Relaxed structures: Rh(001) on CeO2(110) (fluorite structure)

The metal film is strained to fit the substrate, and the learned potential PET-MAD placed it. DFT then relaxed the substrate's upper half and the film's two nearest planes, with the rest of the film rigid.

The interface (10 Ce, 20 O and 24 Rh atoms), relaxed in r2SCAN+rVV10:
54
Lattice="0 5.421 0 -7.6665 0 0 0 0 26.6276" pbc="T T F"
O -7.665 1.43 5.5
O -3.831 1.43 5.5
O -3.833 3.998 5.503
O 0 3.998 5.503
Ce -5.751 2.711 5.626
Ce -1.918 2.711 5.626
Ce -3.833 0 7.311
Ce 0.001 0 7.311
O -5.749 1.362 7.381
O -1.916 1.362 7.381
O -5.75 4.057 7.382
O -1.916 4.057 7.382
O -3.833 1.355 9.305
O 0 1.355 9.305
Ce -5.75 2.711 9.305
Ce -1.917 2.711 9.305
O -3.833 4.066 9.305
O 0 4.066 9.305
Ce -3.835 0.002 11.246
Ce 0 0.002 11.247
O -1.917 1.342 11.192
O -1.917 4.083 11.19
O -5.75 1.36 11.262
O -5.75 4.064 11.262
Ce -1.918 2.714 12.965
Ce -5.751 2.714 13.073
O -3.789 1.368 13.228
O -0.046 1.367 13.228
O -3.788 4.064 13.227
O -0.047 4.063 13.228
Rh -3.232 1.311 15.235
Rh -0.603 1.309 15.235
Rh -3.234 4.129 15.234
Rh -0.603 4.127 15.235
Rh -5.752 1.347 15.535
Rh -5.752 4.084 15.535
Rh -1.919 0.007 17.172
Rh -1.918 2.717 17.161
Rh -7.047 0.005 17.333
Rh -4.457 0.005 17.332
Rh -7.059 2.716 17.28
Rh -4.445 2.716 17.279
Rh -5.752 1.361 19.195
Rh -3.197 1.361 19.195
Rh -0.641 1.361 19.195
Rh -5.752 4.072 19.195
Rh -3.197 4.072 19.195
Rh -0.641 4.072 19.195
Rh -7.03 0.006 21.089
Rh -4.474 0.006 21.089
Rh -1.919 0.006 21.089
Rh -7.03 2.716 21.089
Rh -4.474 2.716 21.089
Rh -1.919 2.716 21.089

The substrate's slab alone (10 Ce and 20 O atoms), relaxed in r2SCAN+rVV10:
30
Lattice="0 5.421 0 -7.6665 0 0 0 0 26.6276" pbc="T T F"
O -7.665 1.43 5.5
O -3.831 1.43 5.5
O -3.833 3.998 5.503
O 0 3.998 5.503
Ce -5.751 2.711 5.626
Ce -1.918 2.711 5.626
Ce -3.833 0 7.311
Ce 0.001 0 7.311
O -5.749 1.362 7.381
O -1.916 1.362 7.381
O -5.75 4.057 7.382
O -1.916 4.057 7.382
O -3.833 1.355 9.305
O 0 1.355 9.305
Ce -5.75 2.711 9.305
Ce -1.917 2.711 9.305
O -3.833 4.066 9.305
O 0 4.066 9.305
O -5.749 1.363 11.227
O -1.916 1.363 11.227
O -5.75 4.058 11.227
O -1.916 4.058 11.227
Ce -3.833 0 11.298
Ce 0 0 11.298
Ce -5.745 2.71 12.982
Ce -1.911 2.71 12.982
O -3.833 1.425 13.107
O 0 1.425 13.107
O -3.835 3.993 13.107
O -0.001 3.993 13.107

The strained film alone (24 Rh atoms), relaxed in r2SCAN+rVV10:
24
Lattice="0 5.421 0 -7.6665 0 0 0 0 26.6276" pbc="T T F"
Rh -6.242 1.34 15.386
Rh -3.687 1.34 15.386
Rh -1.131 1.34 15.386
Rh -6.242 4.05 15.386
Rh -3.687 4.05 15.386
Rh -1.131 4.05 15.386
Rh -7.519 2.695 17.255
Rh -4.964 2.695 17.255
Rh -2.408 2.695 17.255
Rh -7.519 5.406 17.255
Rh -4.964 5.406 17.255
Rh -2.408 5.406 17.255
Rh -6.242 1.34 19.19
Rh -3.686 1.34 19.19
Rh -1.131 1.34 19.19
Rh -6.242 4.051 19.19
Rh -3.686 4.051 19.19
Rh -1.131 4.051 19.19
Rh -7.52 2.695 21.084
Rh -4.964 2.695 21.084
Rh -2.409 2.695 21.084
Rh -7.52 5.406 21.084
Rh -4.964 5.406 21.084
Rh -2.409 5.406 21.084
